Relaxed structures: amorphous Al0.7Zn0.3O0.98N0.25 on GaN

The learned potential PET-MAD made the insulator by melting and quenching. DFT then relaxed each cell, the stacks only partly.

A cell of the glass alone (Al40N14O56Zn17), relaxed in r2SCAN:
127
Lattice="11.4082 -0.2595 -0.0102 -0.2595 11.6936 -0.0128 -0.0102 -0.0128 12.0348" pbc="T T T"
Zn 10.867 1.334 0.127
O 0.135 5.473 0.12
Al 5.585 9.548 0.225
O -0.118 11.393 0.167
Zn 6.644 4.215 0.339
Al 5.473 1.6 0.392
Al 1.601 6.535 0.413
N 6.052 -0.123 0.536
O 9.354 7.549 0.466
Zn 11.125 8.357 0.642
Al 3.256 11.224 0.702
O 2.833 5.353 1.049
Al 8.589 6.02 0.953
O 4.085 9.754 1.387
O 6.767 8.951 1.504
O 5.975 2.771 1.593
Al 10.982 4.428 1.643
O 6.965 6.173 1.564
N 10.866 2.553 1.691
Zn 7.038 10.868 1.859
Al 0.474 11.212 1.921
O 2.12 11.591 1.916
Zn 9.007 1.825 1.97
O 1.367 7.266 1.987
O 9.691 5.565 2.246
O -0.011 9.573 2.322
Al 6.649 7.518 2.618
O 8.721 0.006 2.713
Zn 2.391 5.79 2.848
O 0.554 5.043 3.089
Al 3.962 9.325 3.13
O 0.159 0.512 3.332
Al 0.281 2.263 3.285
Al 6.318 2.623 3.322
Al 0.865 8.337 3.259
O 8.065 2.989 3.429
Al 9.497 6.525 3.715
N 5.238 8.056 3.724
O 6.491 0.994 4.028
O 1.799 2.95 4.126
N 7.94 7.467 4.093
N 2.436 8.652 4.057
O 5.03 3.325 4.185
O 4.101 10.748 4.19
Al 8.034 0.131 4.305
O 10.941 7.444 4.35
O 10.723 2.917 4.554
Al 3.432 3.597 4.626
O 2.956 5.319 4.594
Al 0.707 4.351 4.653
Al 9.066 3.526 4.761
Zn 3.707 7.231 4.822
Zn 10.631 11.086 4.83
O 9.118 5.272 4.944
Al 6.608 8.608 4.88
N 6.878 10.416 5.138
Al 5.332 11.554 5.059
Zn 2.597 10.035 5.344
O 9.318 0.549 5.379
Al 8.049 6.513 5.827
Al 10.731 8.106 6.03
O 0.727 4.811 6.332
N 10.42 9.887 6.254
O 4.949 0.745 6.411
O 8.552 3.088 6.422
O 3.352 3.154 6.393
O 6.91 7.839 6.509
Zn 8.261 10.111 6.459
O 4.276 7.5 6.733
O 6.853 5.412 6.765
O 9.491 7.035 6.843
Zn 9.594 1.596 6.908
Al 4.599 2.214 7.247
Al 2.022 3.989 7.177
O 0.558 7.942 7.226
N 2.649 10.164 7.196
Al 5.763 6.75 7.321
Al 7.466 3.927 7.538
Zn -0.14 6.135 7.628
Al 4.001 8.966 7.794
O 6.129 2.855 7.934
Al 10.325 10.549 8.025
Zn 3.613 11.557 7.991
O 10.746 0.655 8.08
O 2.784 5.097 8.247
Al 1.442 9.137 8.188
O 5.426 9.835 8.302
N 8.59 9.916 8.386
O 1.278 3.102 8.503
Zn 8.986 8.042 8.607
N 4.17 1.488 8.958
O 8.273 4.3 8.997
O 5.101 6.512 8.967
Al 3.304 6.564 9.002
N 2.811 8.261 9.013
Al 6.905 10.295 9.143
Al 0.266 1.888 9.241
O 0.265 10.221 9.163
Al 5.957 1.806 9.42
O 0.347 5.465 9.383
O 7.071 0.426 9.537
Al 1.779 4.484 9.674
O 9.741 6.7 9.754
O 1.49 0.942 10.121
Al 8.39 5.572 10.159
Al 3.092 1.708 10.435
O 7.299 6.943 10.369
O 10.69 2.278 10.466
O 2.689 5.9 10.606
Al 11.214 6.307 10.642
Al 5.608 6.774 10.687
Al 0.88 11.002 10.745
O 2.751 3.429 10.793
Zn 2.769 8.606 10.93
N 7.068 9.924 10.948
O 6.098 2.451 11.02
Zn 9.019 2.985 11.043
Al 7.456 0.068 11.317
O 2.474 10.517 11.266
O 5.227 5.209 11.44
N 0.899 7.887 11.357
O 4.776 8.156 11.384
Zn 8.123 8.552 11.569
Al 3.585 4.764 11.656
N 8.477 4.662 11.761
O 3.782 1.195 11.993
O 8.654 1.207 12.006

A cell of the glass alone (Al40N14O56Zn17), relaxed in r2SCAN:
127
Lattice="11.5832 -0.0759 0.0472 -0.0759 11.9023 0.0723 0.0472 0.0723 11.3593" pbc="T T T"
Zn 3.646 8.594 0.107
Al 7.562 3.557 0.542
O 10.186 6.165 0.459
N 4.35 6.811 0.576
O 1.525 5.988 0.794
Zn 9.559 1.5 0.86
Al 11.086 9.038 0.938
N 6.866 1.957 1.038
Al 7.525 8.392 0.968
O 2.007 0.874 1.086
Zn 2.616 3.703 1.089
N 9.309 8.845 1.213
O -0.027 10.68 1.302
O 8.681 0.007 1.785
O 2.552 8.626 1.797
Al 0.568 0.196 1.947
O 7.757 6.888 1.924
O 11.072 1.505 2.034
Al 9.639 7.066 1.962
O 8.165 4.253 2.063
Al 1.622 7.149 2.081
O -0.021 7.853 2.189
O 7.028 9.551 2.296
Al 8.755 10.231 2.318
Al 4.376 6.667 2.369
Al 7.511 1.151 2.524
Al 7.036 5.473 2.642
Al 2.705 1.374 2.68
Zn 0.231 3.288 2.745
O 5.367 5.339 2.683
O 4.168 10.885 2.651
N 2.145 3.199 2.788
Al 3.474 9.393 3.09
O 2.76 6.242 3.17
O 4.289 1.518 3.324
O 4.793 8.15 3.272
O 1.549 0.129 3.53
O 8.374 2.166 3.746
Al 8.751 3.918 3.717
O 9.642 6.898 3.803
Al 6.231 9.043 3.808
O 6.744 0.43 3.899
Al 2.789 4.567 3.897
O 9.5 9.99 3.85
Al 5 11.757 3.902
N 10.556 3.892 4.01
Zn 10.988 8.347 4.078
Zn 10.249 1.995 4.535
N 7.497 5.132 4.454
O 4.288 4.032 4.587
O 2.575 9.422 4.613
Al 8.284 6.699 4.949
O 7.309 8.203 4.893
O 5.556 10.219 4.901
Al 4.457 2.269 4.963
Al 1.53 10.813 5.021
Zn 11.45 5.29 5.079
O 0.592 7.223 5.184
Al 5.913 4.485 5.281
O 1.781 4.734 5.308
O 0.021 9.888 5.3
Al 10.022 10.626 5.348
O 4.472 0.396 5.416
O 10.555 0.382 5.432
Al 7.488 1.539 5.412
O 6.135 2.681 5.457
Zn 2.482 7.668 5.62
O 8.889 2.478 6.194
O 3.144 2.303 6.301
Zn 0.453 1.056 6.473
Al 5.646 10.941 6.547
Al 1.974 3.612 6.618
Al 7.75 8.777 6.567
O 7.012 0.306 6.651
O 0.331 2.895 6.729
O 8.48 7.122 6.705
Zn 0.273 8.346 6.712
O 9.074 9.965 6.666
N 1.735 11.664 6.694
Al 3.449 0.596 6.827
O 10.329 5.086 6.763
N 5.519 5.065 6.943
Al 10.181 3.341 7.004
O 3.354 7.184 7.252
O 6.448 9.505 7.467
Al 4.085 5.66 7.833
Al 9.63 6.319 7.779
Zn 6.082 3.652 7.943
N 4.623 11.723 7.955
O 2.568 4.446 8.062
N 1.42 9.049 8.12
O 10.581 7.699 8.239
Al 1.286 10.85 8.311
Zn 9.335 11.093 8.278
Al 6.483 0.449 8.507
O 9.992 2.967 8.689
Al 2.841 8.119 8.752
O 11.098 10.586 8.885
O 8.256 0.328 9.027
Zn 8.306 2.245 9.224
N 6.326 2.278 9.15
Al 11.473 8.844 9.195
O 9.232 5.497 9.271
O 4.606 6.102 9.482
Zn 6.023 9.135 9.465
Al 1.795 3.85 9.607
Al 4.111 11.169 9.638
N 4.014 9.264 9.705
O 2.209 11.442 9.689
O 1.447 2.172 9.757
O 2.047 6.856 9.83
Al 10.175 4.152 9.957
O 0.27 4.797 10.062
O 5.95 11.237 10.101
Zn 4.72 2.87 10.191
O 4.098 0.966 10.609
Al 2.328 0.986 10.654
Zn 8.514 6.543 10.697
N 7.017 7.874 10.673
N 3.256 4.1 10.76
Al 3.253 5.976 10.813
Al 5.812 6.434 10.794
O 0.078 8.338 10.785
Al 0.38 6.465 10.888
O 9.215 3.173 11.131
O 6.877 5.042 11.143
Zn 6.158 0.748 11.281

A cell of the glass alone (Al40N14O56Zn17), relaxed in r2SCAN:
127
Lattice="11.3431 -0.0305 -0.2237 -0.0305 11.7542 -0.3333 -0.2237 -0.3333 11.5546" pbc="T T T"
Al 9.353 3.292 -0.24
N 5.883 3.865 -0.136
O 3.059 3.509 -0.028
O 6.436 0.372 0.073
Al 7.533 7.713 0.083
O 2.689 7.702 0.151
N 11.167 9.01 0.229
N 8.855 10.519 0.212
O 11.107 6.291 0.335
Al 1.68 11.654 0.278
Al 4.433 7.096 0.489
O 8.689 4.806 0.598
Zn 1.175 3.253 0.7
Al 4.357 3.994 0.957
Al 7.22 3.968 1.111
Zn 8.088 0.435 1.178
O 8.366 2.503 1.236
N 6.106 7.469 1.2
Al 1.477 8.655 1.206
Al 9.686 6.098 1.304
O 2.139 1.383 1.359
O 8.847 7.727 1.397
Al 9.693 9.334 1.393
O 2.157 10.365 1.479
O 4.239 5.665 1.591
Zn 1.245 6.061 2.202
O 4.513 2.868 2.328
O 1.579 4.268 2.304
O 10.939 2.41 2.4
Al 5.702 6.231 2.511
Al 3.254 1.694 2.635
O 6.53 4.572 2.657
Al 9.305 2.218 2.799
N 1.339 7.801 2.772
O 8.66 0.612 3.035
O 4.188 0.26 3.147
O 9.777 5.899 3.071
O 9.449 9.677 3.104
Al 2.954 10.694 3.077
Al 0.876 3.206 3.48
Al 5.593 3.321 3.692
Zn 9.17 7.771 3.652
Al 8.507 11.018 3.813
O 3.947 9.512 3.925
O 2.197 2.136 3.969
O 8.887 3.277 4.136
O 5.259 6.93 4.075
Zn 2.457 8.051 4.166
Zn 5.93 8.84 4.172
O 6.299 1.834 4.315
Al 9.868 4.731 4.42
N 6.687 10.64 4.395
O 2.027 11.315 4.442
Al 5.418 0.286 4.513
O 0.185 4.115 4.847
O 4.646 4.209 4.799
O 7.827 7.864 4.966
Zn 8.085 1.855 5.375
Al 5.128 5.753 5.389
Al 2.222 1.252 5.531
Zn 3.251 10.344 5.744
N 8.939 0.02 5.818
O 4.193 0.61 5.907
O 9.576 5.684 5.857
O 6.727 5.484 6.016
O 2.626 8.35 5.997
Al 8.08 6.561 6.085
Al 7.472 10.796 6.167
O 0.576 1.086 6.399
Al 1.068 4.326 6.373
N 2.302 2.966 6.604
O 1.302 6.004 6.617
O 10.889 8.343 6.681
Al 10.435 0.321 6.821
O 3.981 5.713 6.758
Al 2.688 6.952 7.049
Zn 1.106 9.572 7.024
O 8.022 2.644 7.101
O 5.273 2.781 7.073
Al 3.855 3.828 7.054
O 6.192 11.482 7.111
Zn 6.739 4.002 7.237
Zn 10.929 6.517 7.184
O 8.128 9.613 7.415
Al 5.097 1.099 7.471
O 10.891 10.743 7.484
N 2.726 10.68 7.646
Al 0.845 2.258 7.739
Al 9.901 9.333 7.711
O 5.551 8.332 7.8
O 0.144 3.905 7.863
O 8.177 6.944 7.851
Zn 4.809 10.316 8.024
O 10.316 1.545 8.147
Al 7.226 8.359 8.326
Al 8.936 2.591 8.546
N 2.71 7.607 8.756
O 3.943 3.918 8.923
O 9.31 4.285 9
O 6.681 4.952 8.998
Al 8.272 5.671 9.136
Al 2.783 0.384 9.183
O 10.892 6.31 9.165
N 4.594 0.8 9.262
N 1.678 1.798 9.277
Al 4.606 7.808 9.257
Zn 2.513 9.443 9.264
Al 11.14 4.505 9.397
O 9.897 8.89 9.404
Al 2.55 3.329 9.836
Al 5.241 4.658 9.937
O 1.608 4.869 9.922
O 4.512 9.456 9.953
O 8.112 2.14 10.073
Al 2.482 6.396 10.105
O 6.853 8.312 10.093
Zn -0.025 1.326 10.214
N 4.412 6.265 10.306
Zn 6.02 1.777 10.392
O 2.498 11.123 10.409
O 8.591 6.602 10.597
Al 10.367 7.229 10.598
Zn 4.474 11.307 10.634
Al 10.178 10.015 10.739
N 10.855 3.065 10.759
Zn 6.927 10.073 10.813
O -0.074 -0.315 11.318

A cell of the glass alone (Al40N14O56Zn17), relaxed in r2SCAN:
127
Lattice="11.6608 -0.0223 0.1299 -0.0223 11.5176 0.0108 0.1299 0.0108 11.3773" pbc="T T T"
Al 0.926 2.114 0.02
O 11.261 3.256 0.404
O 6.27 5.107 0.667
N 5.141 9.705 0.703
O 9.537 5.198 0.78
Al 8.94 8.735 0.817
Zn 6.051 7.923 0.899
Al 8.444 1.365 1.032
Al 4.538 5.22 1.017
O 6.94 0.511 1.128
N 3.732 6.956 1.069
O 9.911 0.363 1.194
Al 3.532 8.815 1.181
O 2.035 2.469 1.302
Al 3.801 2.264 1.418
Al 6.39 10.521 1.857
Al 10.563 3.317 2.024
O 9.811 7.709 1.966
O 7.888 9.57 1.958
O 8.869 2.665 2.214
O 4.3 3.823 2.173
Al 9.692 5.999 2.387
O 2.739 9.675 2.49
O 11.448 1.933 2.721
O 3.435 1.15 2.764
O 11.056 4.849 2.834
O 6.135 7.694 2.814
Al 10.605 0.344 2.914
Al 1.58 2.163 3.08
O 1.601 6.799 3.11
Zn 3.594 6.986 3.202
Zn 1.201 8.732 3.24
Zn 8.226 8.014 3.405
Al 3.629 11.017 3.359
N 5.458 10.613 3.467
O 1.992 3.929 3.629
Al 0.853 5.313 3.644
O 11.411 10.464 3.608
Zn 6.533 5.847 3.712
N 8.472 5.977 3.768
O 9.092 0.56 3.913
Al 8.432 2.248 3.899
Al 3.769 4.117 3.859
Al 5.755 8.87 4.108
N 4.667 5.64 4.198
O 6.747 2.155 4.322
O 1.278 1.399 4.554
Zn 6.245 0.106 4.889
N 4.249 8.291 4.925
O 9.208 3.314 5
O 7.284 8.861 4.984
O 2.944 10.838 4.992
O 0.6 8.452 5.068
O 4.309 3.173 5.251
O 0.322 5.607 5.324
Al 11.359 9.93 5.319
Al 6.095 3.223 5.535
Al 8.685 5.257 5.554
Al 8.927 11.404 5.627
Al 4.302 6.653 5.718
O 9.641 9.743 5.739
Al 1.82 0.438 5.812
O 6.998 4.639 5.931
Al 3.715 9.622 5.999
Al 1.029 7.088 6.066
O 2.619 6.378 6.258
N 7.353 0.01 6.441
O 9.986 1.03 6.366
Al 8.35 8.597 6.376
O 8.311 6.859 6.536
Al 9.788 2.789 6.636
N 0.535 10.789 6.612
Al 3.972 2.629 6.914
Al 11.628 4.577 6.891
O 4.975 10.511 6.862
N 9.821 4.718 6.975
N 2.773 1.307 7.119
O 5.748 2.365 7.103
O 11.616 2.839 7.12
Zn 6.681 5.958 7.437
N 4.831 6.378 7.474
O 2.82 9.281 7.502
Al 7.099 1.362 7.635
O 0.531 7.776 7.68
Zn 11.065 0.351 7.836
Al 1.085 9.485 7.808
Al 3.064 5.579 7.869
Al 6.436 10.321 7.884
O 8.462 2.42 7.998
O 1.118 5.2 7.963
Zn 3.674 11.444 8.027
Zn 1.452 2.395 8.079
O 3.495 3.86 8.074
N 7.988 9.26 8.106
Zn 4.191 7.973 8.346
Al 9.462 5.253 8.646
O 6.605 0.279 8.992
Al 0.69 6.552 9.07
O 5.382 9.262 9.148
O 7.858 5.823 9.196
Zn 9.051 10.471 9.157
O 2.647 6.777 9.279
Zn 7.813 7.818 9.308
O 0.745 10.107 9.396
N 10.125 0.605 9.549
Al 9.273 2.273 9.574
O 10.614 6.245 9.576
O 10.009 3.868 9.689
O 1.797 2.488 9.902
O 3.518 11.335 9.926
Zn 3.644 3.129 9.997
Al 4.481 9.938 10.458
Al 1.93 10.701 10.481
Zn 6.076 0.808 10.747
Al 10.966 4.876 10.912
O 0.907 5.867 10.851
O 8.144 2.301 10.951
O 3.657 4.801 11.021
Al 2.654 6.223 11.018
O 9.878 9.706 10.972
Al 10.791 11.222 11.041
O 2.83 9.259 11.063
N 4.906 2.218 11.235
Zn 8.041 5.732 11.223
O 7.862 7.723 11.278
O 0.835 0.283 11.364
Zn 6.476 3.315 11.429

A cell of the glass alone (Al40N14O56Zn17), relaxed in r2SCAN:
127
Lattice="11.81 -0.0707 -0.1451 -0.0707 11.5393 0.0318 -0.1451 0.0318 11.7127" pbc="T T T"
Al 11.077 0.123 0.096
Zn 0.098 6.051 0.088
N 1.168 7.85 0.084
Al 8.402 2.798 0.193
O 3.849 9.088 0.151
Zn 2.875 4.669 0.256
N 9.947 5.878 0.338
N 4.158 6.139 0.303
O 8.641 8.684 0.306
Al 2.931 7.652 0.586
O 6.689 10.684 0.659
N 0.778 1.174 0.801
O 10.039 2.758 1.047
Al 0.133 2.941 0.99
Al 8.313 10.203 1.115
O 1.146 4.477 1.165
Al 9.528 7.482 1.176
O 9.673 11.336 1.231
Al 0.395 9.076 1.257
Zn 5.126 9.669 1.389
N 7.576 3.816 1.5
Zn 4.428 1.707 1.623
Al 8.942 5.029 1.654
O 10.869 8.283 2.026
Al 4.862 6.647 2.062
O 5.999 8 2.106
Al 1.64 0.227 2.163
O 3.381 0.229 2.358
O 1.195 10.069 2.42
O 8.618 6.643 2.472
O 3.203 7.362 2.458
Al 10.046 2.786 2.835
O 8.229 9.873 2.831
Al 6.324 3.813 2.878
O 0.013 2.866 2.961
N 4.868 2.668 3.081
O 9.745 4.488 3.231
Zn 0.989 4.692 3.205
O 5.45 10.309 3.23
N 5.335 5.386 3.264
O 0.642 6.526 3.315
Al 6.746 9.116 3.319
Zn 9.737 11.076 3.267
Zn 3.731 4.233 3.549
Al 11.487 8.001 3.697
Al 4.152 11.246 3.836
O 1.227 0.556 3.936
O 9.603 1.455 3.853
Al 2.184 7.13 3.943
Al 9.187 6.01 3.992
O 11.013 9.911 4.23
Al 0.964 2.25 4.382
N 2.133 3.669 4.498
O 6.737 3.168 4.647
O 1.271 8.506 4.562
Al 1.278 10.308 4.617
Zn 6.086 6.517 4.658
O 10.358 7.056 4.747
O 6.958 8.394 4.835
Al 5.153 2.358 4.894
O 3.11 10.377 4.983
O 7.909 5.665 5.054
O 4.806 0.675 5.242
O 2.788 6.173 5.336
Al 9.921 1.716 5.6
O 11.7 2.141 5.664
Al 7.612 4.124 5.782
Al 10.73 10.334 5.964
O 9.043 3.184 6.088
O 4.435 3.417 6.165
Al 2.747 4.398 6.156
O 5.177 7.302 6.233
O 9.876 0.173 6.321
Al 6.334 8.588 6.447
O 0.679 10.261 6.419
Al 4.065 10.924 6.442
Al 10.296 7.321 6.475
O 9.905 8.99 6.675
Al 3.594 6.914 6.767
O 5.676 10.184 7.02
O 6.821 4.83 7.249
O 1.525 3.877 7.371
Zn 9.825 4.339 7.444
O 0.109 7.425 7.403
O 2.825 8.292 7.37
Al 1.227 8.861 7.436
Al 0.448 2.464 7.504
O 7.489 7.894 7.516
O 3.752 5.345 7.591
Al 5.132 4.207 7.674
N 9.566 6.149 7.771
O 3.158 11.295 7.802
O 10.764 2.942 8.144
Al 7.63 6.274 8.097
Zn 9.063 9.042 8.344
O 7.373 1.015 8.452
Al 6.449 10.946 8.503
Al 11.136 6.647 8.746
N 0.953 1.417 8.827
Al 1.773 11.418 8.812
O 1.052 9.71 9.023
N 5.578 3.347 9.193
Zn 1.416 4.22 9.315
Al 7.172 2.493 9.444
N 7.786 9.975 9.356
Zn 8.83 0.013 9.546
O 10.633 8.105 9.578
Al 10.365 2.606 9.813
O 0.347 5.702 9.829
O 5.331 11.111 9.841
N 7.117 6.449 9.913
N 8.705 3.426 10.121
Zn 4.273 2.531 10.202
Zn 7.544 8.316 10.348
O 10.204 0.907 10.367
Al 0.229 8.983 10.41
O 2.282 0.121 10.51
Al 1.345 1.69 10.644
Zn 8.627 5.346 10.58
O 2.532 3.197 10.69
Zn 3.677 10.569 10.651
Zn 5.495 6.027 10.79
O -0.029 3.092 10.889
O 7.277 1.58 11.103
Al 6.048 0.369 11.24
O 11.452 10.063 11.483
O 4.588 1.231 11.63

A cell of the glass alone (Al40N14O56Zn17), relaxed in r2SCAN:
127
Lattice="12.058 0.1541 -0.1257 0.1541 11.4954 0.0627 -0.1257 0.0627 11.767" pbc="T T T"
Zn 4.565 8.363 0.026
O 11.527 2.682 0.098
Zn 3.467 4.948 0.248
Al 6.606 7.068 0.293
O 4.856 6.399 0.518
Al 9.625 6.575 0.511
O 2.195 10.307 0.481
O 1.207 7.43 0.604
O 4.178 0.46 0.671
O 4.757 3.452 0.768
Al 7.878 4.386 1.072
O 9.599 4.83 1.053
O 0.184 5.137 1.101
O 9.317 1.289 1.246
Al 11.155 3.985 1.228
Al 7.627 1.289 1.293
O 6.167 8.556 1.325
Al 11.022 1.452 1.357
O 7.157 5.92 1.614
O 9.206 7.564 1.911
N 12.057 11.491 1.904
Al 1.128 6.304 2.018
Al 1.627 10.714 2.128
Al 4.681 0.211 2.318
N 7.209 3.095 2.255
O 2.719 5.593 2.251
Al 5.351 3.21 2.417
N 6.801 11.525 2.365
Zn 4.915 6.123 2.454
O 11.325 2.914 2.608
Al 6.443 9.689 2.655
Al 7.764 6.96 2.976
Zn 9.829 8.921 2.971
O 2.708 0.195 3.064
O 4.672 1.78 3.18
O 2.041 9.307 3.163
O 4.812 10.138 3.33
O 4.614 4.391 3.475
N 0.262 6.496 3.594
O 7.746 8.831 3.638
O 2.006 2.97 3.687
Al 2.868 4.546 3.676
Zn 11.386 11.253 3.666
Zn 10.546 5.928 3.816
O 6.15 6.74 3.787
Zn 0.472 8.405 3.76
O 8.724 5.779 3.904
Al 3.112 1.642 4.048
Zn 7.71 4.083 3.952
Zn 6.871 0.778 4.107
Al 0.149 2.687 4.333
N 10.965 9.503 4.276
Al 3.145 10.217 4.288
O 11.544 1.23 4.725
O 11.64 4.392 4.914
O 2.339 5.324 5.152
Al 0.54 5.729 5.323
Al 7.742 9.198 5.424
Al 6.212 6.315 5.488
O 1.62 10.705 5.54
O 3.587 0.988 5.555
O 6.922 4.722 5.647
O 7.215 10.837 5.558
O 7.16 1.938 5.685
O 3.593 9.239 5.69
O 11.353 7.073 5.948
O 6.552 8.062 6.025
Al 10.803 8.798 5.961
O 1.025 2.418 6.122
Al 0.61 0.663 6.17
O 4.603 6.59 6.189
Al 4.862 8.358 6.448
O 9.139 9.038 6.419
Al 3.01 6.012 6.634
Al 1.926 9.295 6.635
Al 6.723 3.34 6.709
Al 7.163 0.508 6.824
Al 11.923 3.688 6.84
O 1.969 7.461 6.77
Al 4.308 1.501 7.035
O 4.952 3.227 6.983
O 10.354 3.105 7.138
O 0.659 5.199 7.161
N 12.026 9.188 7.275
Al 0.339 7.142 7.59
O 5.643 0.597 7.672
Zn 10.252 1.377 7.75
N 0.204 0.486 8.008
N 8.563 0.383 8.059
O 4.706 8.629 8.145
O 2.305 10.007 8.235
Zn 9.012 10.019 8.207
O 3.127 2.094 8.279
O 7.408 3.18 8.344
N 3.133 5.297 8.33
Al 4.014 3.69 8.435
N 6.957 6.11 8.684
Al 0.53 10.24 8.659
Al 1.435 1.672 8.789
O 0.665 3.266 8.773
Al 1.311 4.909 8.927
Zn 5.28 6.932 8.92
Al 3.666 9.535 9.213
O 9.075 8.491 9.271
Al 6.895 4.486 9.403
N 0.53 6.629 9.374
Zn 7.646 1.421 9.451
Zn 2.711 6.719 9.715
Al 7.717 7.448 9.694
Zn 10.961 8.157 9.705
O 5.167 3.74 9.753
O 4.086 10.956 10.153
O 0.223 9.512 10.257
O 1.765 1.33 10.532
O 6.125 8.054 10.497
N 3.034 8.406 10.52
Zn 5.437 0.197 10.904
N 1.796 4.838 10.852
N 6.741 1.471 11.236
Zn 0.999 3.069 11.153
O 7.172 4.174 11.19
Al 0.384 6.122 11.243
O 10.785 6.936 11.211
Al 2.786 0.145 11.299
Al 5.749 3.059 11.263
O 8.093 6.832 11.298
Al 1.472 8.916 11.373
